Relaxed structures: P63/mmc Co(0001) on P4/mmm PdHg(110)

6 cells of Co(0001) on 2 of PdHg(110), with [1-100] along [1-10]; the film is strained by +2.5% and +0.3% in the plane and −1.5% along its normal. The learned potential PET-MAD placed the film on the substrate, for up to three pairs of terminations. DFT then relaxed up to 6 Å on each side of the interface, with the rest of the substrate held and the rest of the film rigid, and the same atoms of each slab alone.

The interface (Co36Hg12Pd12), relaxed in r2SCAN+rVV10:
60
Lattice="0 4.2849 0 -7.5815 0 0 0 0 36" pbc="T T F"
Hg -5.692 4.283 6.527
Hg -1.901 4.283 6.527
Pd -3.798 2.143 6.881
Pd -0.008 2.143 6.881
Pd -3.795 0 8.856
Pd -0.004 0 8.856
Hg -5.69 2.142 8.875
Hg -1.9 2.142 8.875
Pd -3.794 2.141 10.994
Pd -0.003 2.141 10.994
Hg -5.689 4.284 10.99
Hg -1.898 4.284 10.99
Pd -3.792 0 13.108
Pd -0.001 0 13.108
Hg -5.687 2.142 13.122
Hg -1.897 2.142 13.122
Pd -3.791 2.148 15.199
Pd 0 2.132 15.193
Hg -5.686 4.282 15.27
Hg -1.895 4.282 15.269
Pd -3.789 0.05 17.352
Hg -5.687 2.133 17.384
Hg -1.892 2.133 17.384
Pd -7.581 4.22 17.356
Co -7.58 1.138 19.614
Co -3.789 3.154 19.622
Co -5.023 1.024 19.673
Co -2.556 1.024 19.673
Co -6.324 3.256 19.661
Co -1.255 3.256 19.66
Co -6.314 1.762 21.564
Co -3.789 1.756 21.584
Co -1.265 1.762 21.564
Co -7.58 3.924 21.568
Co -5.042 3.89 21.574
Co -2.537 3.89 21.574
Co -7.58 1.073 23.618
Co -5.056 1.07 23.618
Co -2.523 1.07 23.618
Co -6.319 3.22 23.616
Co -3.789 3.216 23.627
Co -1.26 3.22 23.615
Co -6.317 1.772 25.569
Co -3.789 1.772 25.569
Co -1.262 1.772 25.569
Co -7.58 3.915 25.569
Co -5.053 3.915 25.569
Co -2.526 3.915 25.569
Co -7.58 1.058 27.539
Co -5.053 1.058 27.539
Co -2.526 1.058 27.539
Co -6.317 3.201 27.539
Co -3.789 3.201 27.539
Co -1.262 3.201 27.539
Co -6.317 1.772 29.51
Co -3.789 1.772 29.51
Co -1.262 1.772 29.51
Co -7.58 3.915 29.51
Co -5.053 3.915 29.51
Co -2.526 3.915 29.51

The strained slab of P63/mmc Co(0001) alone (Co36), relaxed in r2SCAN+rVV10:
36
Lattice="0 4.2849 0 -7.5815 0 0 0 0 23.04" pbc="T T F"
Co -7.58 1.073 6.62
Co -5.053 1.073 6.62
Co -2.526 1.073 6.62
Co -6.316 3.215 6.62
Co -3.789 3.215 6.62
Co -1.262 3.215 6.62
Co -6.316 1.765 8.516
Co -3.789 1.765 8.516
Co -1.262 1.765 8.516
Co -7.58 3.907 8.516
Co -5.053 3.907 8.516
Co -2.526 3.907 8.516
Co -7.58 1.08 10.561
Co -5.053 1.08 10.561
Co -2.526 1.08 10.561
Co -6.316 3.223 10.561
Co -3.789 3.223 10.561
Co -1.262 3.223 10.561
Co -6.316 1.775 12.505
Co -3.789 1.775 12.505
Co -1.262 1.775 12.505
Co -7.58 3.917 12.505
Co -5.053 3.917 12.505
Co -2.526 3.917 12.505
Co -7.58 1.061 14.476
Co -5.053 1.061 14.476
Co -2.526 1.061 14.476
Co -6.316 3.203 14.476
Co -3.789 3.203 14.476
Co -1.262 3.203 14.476
Co -6.316 1.775 16.447
Co -3.789 1.775 16.447
Co -1.262 1.775 16.447
Co -7.58 3.917 16.447
Co -5.053 3.917 16.447
Co -2.526 3.917 16.447
